Relaxed structures from a DFT study of the aqueous equilibrium [Mo(H2O)6]³⁺ + H2PO4⁻ ⇌ [Mo(H2PO4)(H2O)5]²⁺ + H2O; ligand, in any protonation state: phosphate

They can include metastable forms and fragments. Learned potentials proposed many of the starting structures.

A dissolved species (12 H, 1 Mo, 9 O and 1 P atoms, charge +2, quartet), relaxed in B3LYP-D4 in a continuum of water:
23
pbc="F F F"
Mo -0.465 -0.585 0.301
O 0.234 0.484 -1.328
P 0.744 1.927 -1.343
O -0.136 2.931 -0.685
O 1.01 2.374 -2.836
O 2.172 1.797 -0.624
O 1.391 -0.19 1.315
O -1.173 -1.669 2.028
O -2.339 -0.945 -0.683
O -1.297 1.238 1.053
O 0.296 -2.402 -0.553
H 1.966 0.461 0.857
H 0.482 -3.147 0.046
H -2.501 -1.836 -1.039
H -1.796 -2.405 1.895
H -1.166 1.433 1.997
H 1.601 1.796 -3.353
H -3.151 -0.678 -0.217
H -0.52 -1.971 2.684
H 2.619 2.64 -0.428
H 1.06 -2.328 -1.152
H -0.983 2.035 0.537
H 1.95 -0.958 1.528

A dissolved species (12 H, 1 Mo, 9 O and 1 P atoms, charge +2, quartet), relaxed in B3LYP-D4 in a continuum of water:
23
pbc="F F F"
Mo -0.549 -0.595 0.235
O 2.578 0.872 -0.804
P 1.964 1.548 0.519
O 1.023 0.471 1.046
O 2.998 2.084 1.425
O 0.951 2.678 -0.014
O 0.177 -2.391 1.17
O -1.296 1.212 -0.65
O 0.666 -1.034 -1.474
O -2.228 -1.695 -0.561
O -1.69 -0.225 2.019
H -2.076 -2.607 -0.864
H -2.655 -0.125 1.93
H 0.669 -3.02 0.613
H 1.454 -0.448 -1.547
H -1.586 1.165 -1.578
H 0.234 -1.044 -2.346
H -2.783 -1.267 -1.236
H 3.29 1.365 -1.247
H -0.456 -2.916 1.691
H -1.387 0.504 2.589
H -0.656 1.959 -0.59
H 1.356 3.507 -0.325

A dissolved species (12 H, 1 Mo, 9 O and 1 P atoms, charge +2, quartet), relaxed in B3LYP-D4 in a continuum of water:
23
pbc="F F F"
Mo -0.382 -0.546 0.403
O 0.445 0.522 -1.156
P 0.72 2.015 -1.354
O -0.054 2.941 -0.482
O 0.422 2.375 -2.872
O 2.271 2.277 -1.109
O 1.417 -0.272 1.545
O -1.219 -1.661 2.054
O -2.221 -0.78 -0.683
O -1.183 1.265 1.198
O 0.34 -2.364 -0.492
H 2.091 0.314 1.156
H 0.502 -3.13 0.088
H -2.407 -1.65 -1.078
H -1.929 -2.3 1.865
H -0.842 2.057 0.68
H 0.827 1.791 -3.537
H -3.041 -0.49 -0.245
H -0.61 -2.098 2.675
H 2.878 1.662 -1.559
H 1.109 -2.296 -1.085
H -1.022 1.441 2.141
H 1.887 -1.071 1.845

A dissolved species (12 H, 1 Mo, 9 O and 1 P atoms, charge +2, quartet), relaxed in B3LYP-D4 in a continuum of water:
23
pbc="F F F"
Mo 0.104 0.636 -0.503
O 0.596 -1.365 -0.365
P 0.259 -2.479 0.619
O 0.817 -3.824 0.38
O 0.708 -1.858 2.033
O -1.349 -2.462 0.641
O 0.553 0.865 1.58
O 2.149 1.117 -0.959
O -0.304 0.368 -2.596
O -1.94 0.144 -0.067
O -0.419 2.72 -0.703
H 0.648 -2.453 2.801
H -1.78 -3.172 1.148
H 0.623 0.003 2.052
H -0.038 1.433 2.105
H 2.323 1.677 -1.736
H 2.694 1.47 -0.234
H -0.325 1.158 -3.164
H 0.213 -0.306 -3.072
H -2.049 -0.782 0.254
H -2.402 0.718 0.568
H 0.216 3.387 -0.387
H -1.297 3.006 -0.394

A dissolved species with 12 outer waters (36 H, 1 Mo, 21 O and 1 P atoms, charge +2, quartet), relaxed in B3LYP-D4 in a continuum of water:
59
pbc="F F F"
Mo -0.924 0.406 0.035
O -0.532 1.34 -1.78
P 0.384 2.539 -2.03
O 0.05 3.759 -1.227
O 0.362 2.873 -3.567
O 1.838 1.975 -1.691
O 1.109 0.694 0.668
O -1.429 -0.526 1.88
O -2.969 0.149 -0.572
O -1.358 2.35 0.852
O -0.337 -1.449 -0.886
H 1.681 1.057 -0.04
H -0.034 -2.15 -0.233
H -3.093 -0.735 -1.002
H -1.954 -1.368 1.85
H -0.966 2.459 1.774
H 0.539 2.06 -4.151
H -3.624 0.141 0.187
H -0.793 -0.522 2.645
H 2.603 2.654 -1.623
H 0.404 -1.296 -1.536
H -0.955 3.045 0.282
H 1.573 -0.086 1.088
O 0.787 0.667 -4.913
H 1.517 0.727 -5.549
H 1.108 0.062 -4.205
O -2.882 -2.452 -1.303
H -1.918 -2.336 -1.441
H -3.216 -2.962 -2.056
O 3.697 3.731 -1.421
H 4.459 3.389 -0.927
H 3.214 4.33 -0.793
O -0.341 2.451 3.284
H 0.007 1.552 3.485
H 0.425 3.041 3.347
O 1.621 -0.749 -2.616
H 1.942 0.09 -2.226
H 2.402 -1.319 -2.691
O -3.103 -2.561 1.46
H -3.145 -3.43 1.886
H -3.069 -2.724 0.489
O -4.694 -0.241 1.422
H -4.28 -1.107 1.63
H -4.549 0.303 2.211
O 1.969 5.179 0.081
H 1.222 4.676 -0.331
H 1.95 4.938 1.02
O 2.08 -1.393 1.959
H 1.563 -2.166 1.618
H 3.013 -1.655 1.966
O 0.37 -3.232 0.923
H -0.411 -3.384 1.477
H 0.638 -4.121 0.569
O 1.087 -5.646 -0.069
H 2.005 -5.893 0.127
H 1.024 -5.688 -1.037
O 0.417 -0.2 3.759
H 0.358 -0.594 4.643
H 1.162 -0.651 3.297

A dissolved species with 12 outer waters (36 H, 1 Mo, 21 O and 1 P atoms, charge +2, quartet), relaxed in B3LYP-D4 in a continuum of water:
59
pbc="F F F"
Mo -1.18 0.722 0.013
O -0.58 1.691 -1.716
P 0.299 2.941 -1.842
O -0.208 4.145 -1.124
O 0.51 3.243 -3.373
O 1.714 2.447 -1.274
O 0.713 1.134 0.933
O -1.913 -0.288 1.773
O -3.118 0.341 -0.853
O -1.851 2.637 0.737
O -0.357 -1.065 -0.838
H 1.367 1.522 0.314
H -0.013 -1.723 -0.159
H -3.188 -0.602 -1.154
H -2.07 -1.269 1.671
H -1.634 2.775 1.712
H 0.822 2.432 -3.9
H -3.819 0.46 -0.153
H -1.406 -0.142 2.621
H 2.441 3.148 -1.216
H 0.427 -0.83 -1.423
H -1.4 3.355 0.235
H 1.15 0.4 1.454
O -0.424 0.25 3.902
H -0.618 -0.159 4.759
H 0.409 -0.165 3.572
O -1.289 2.826 3.303
H -0.905 1.959 3.569
H -0.598 3.48 3.49
O 3.48 -2.349 -1.65
H 2.996 -3.095 -1.228
H 4.184 -2.121 -1.023
O -4.586 0.667 1.358
H -5.289 0.028 1.553
H -3.794 0.329 1.822
O 1.766 -0.328 -2.241
H 2.455 -1.011 -2.03
H 2.023 0.49 -1.777
O -2.774 -2.288 -1.383
H -1.826 -2.061 -1.496
H -3.027 -2.82 -2.152
O 3.588 4.262 -1.158
H 4.476 3.901 -1.316
H 3.645 4.689 -0.287
O 0.432 -2.794 0.984
H -0.464 -3.12 1.213
H 0.926 -3.516 0.529
O 2.029 -4.467 -0.484
H 1.58 -4.998 -1.161
H 2.588 -5.099 -0.004
O -2.314 -2.888 1.283
H -2.982 -3.387 1.778
H -2.629 -2.85 0.35
O 1.594 -0.845 2.436
H 2.532 -1.001 2.623
H 1.251 -1.654 1.976
O 1.268 1.053 -4.591
H 2.078 1.153 -5.115
H 1.512 0.457 -3.842
